Relaxed structures from a DFT study of a free-standing (010) film of 4 cation layers cut from antipolar orthorhombic (Pbca) ZrO2; indexed on a 10.1 × 5.3 × 5.1 Å cell, bare

They can include metastable forms, forms that only their symmetry keeps from distorting, and reference structures, such as a clean host or a free molecule. Many lattices were held, and may come from another functional. Learned potentials proposed many of the starting structures, and made any amorphous part.

A film (32 O and 16 Zr atoms), relaxed in r2SCAN+rVV10:
48
Lattice="5.0853 0 0 0 10.0684 0 0 0 23.9" pbc="T T F"
O 2.458 2.142 7.037
O 2.459 4.91 6.989
O 0.07 7.176 7.038
O 0.07 9.943 6.989
Zr 1.232 1.028 8.049
Zr 1.296 6.062 8.05
Zr 3.285 3.532 8.164
Zr 4.328 8.566 8.165
O 4.771 2.191 8.77
O 2.841 7.226 8.771
O 4.937 4.835 9.119
O 2.677 9.87 9.117
O 2.383 4.863 9.574
O 0.145 9.898 9.575
O 2.216 2.36 9.713
O 0.311 7.394 9.713
Zr 3.839 1.126 10.398
Zr 3.773 6.16 10.399
Zr 1.137 3.845 10.843
Zr 1.39 8.879 10.843
O 4.433 2.85 11.401
O 3.179 7.884 11.401
O 2.583 0.235 11.895
O 5.028 5.269 11.895
O 0.041 0.235 12.006
O 2.485 5.269 12.005
O 1.891 2.851 12.499
O 0.635 7.885 12.499
Zr 3.68 3.845 13.057
Zr 3.932 8.88 13.057
Zr 1.296 1.127 13.502
Zr 1.23 6.161 13.502
O 4.758 2.362 14.187
O 2.853 7.396 14.187
O 4.925 4.865 14.326
O 2.687 9.9 14.326
O 2.393 4.837 14.782
O 0.134 9.872 14.784
O 2.228 2.194 15.13
O 0.298 7.229 15.128
Zr 0.742 3.535 15.736
Zr 1.785 8.569 15.736
Zr 3.773 1.031 15.851
Zr 3.838 6.065 15.85
O 4.999 2.147 16.863
O 5.003 4.915 16.911
O 2.613 7.181 16.863
O 2.61 9.948 16.911

A film (32 O and 16 Zr atoms), relaxed in r2SCAN+rVV10:
48
Lattice="5.0853 0 0 0 10.0684 0 0 0 24" pbc="T T F"
O 4.924 5.01 7.005
O 2.695 10.044 7.004
O 2.25 2.822 7.231
O 0.286 7.857 7.231
Zr 3.786 3.802 8.033
Zr 3.835 8.837 8.032
Zr 1.613 1.224 8.188
Zr 0.923 6.259 8.189
O 4.765 2.16 8.651
O 2.857 7.194 8.651
O 2.398 4.872 9.275
O 0.138 9.906 9.275
O 4.956 4.87 9.535
O 2.666 9.905 9.535
O 2.204 2.271 9.929
O 0.335 7.304 9.93
Zr 3.991 1.168 10.479
Zr 3.631 6.203 10.479
Zr 1.233 3.871 10.829
Zr 1.305 8.905 10.829
O 4.53 2.909 11.393
O 3.094 7.944 11.393
O 0.174 0.265 11.858
O 2.364 5.299 11.858
O 2.717 0.265 12.142
O 4.907 5.299 12.143
O 1.987 2.909 12.607
O 0.551 7.943 12.607
Zr 3.777 3.87 13.172
Zr 3.848 8.905 13.171
Zr 1.45 1.168 13.522
Zr 1.09 6.202 13.522
O 4.748 2.27 14.071
O 2.878 7.304 14.071
O 2.415 4.87 14.465
O 0.125 9.904 14.466
O 4.942 4.871 14.726
O 2.683 9.906 14.725
O 2.225 2.16 15.348
O 0.316 7.193 15.35
Zr 4.158 1.223 15.813
Zr 3.468 6.258 15.812
Zr 1.246 3.801 15.967
Zr 1.296 8.835 15.967
O 4.796 2.821 16.77
O 2.831 7.856 16.769
O 2.388 5.007 16.996
O 0.156 10.042 16.996
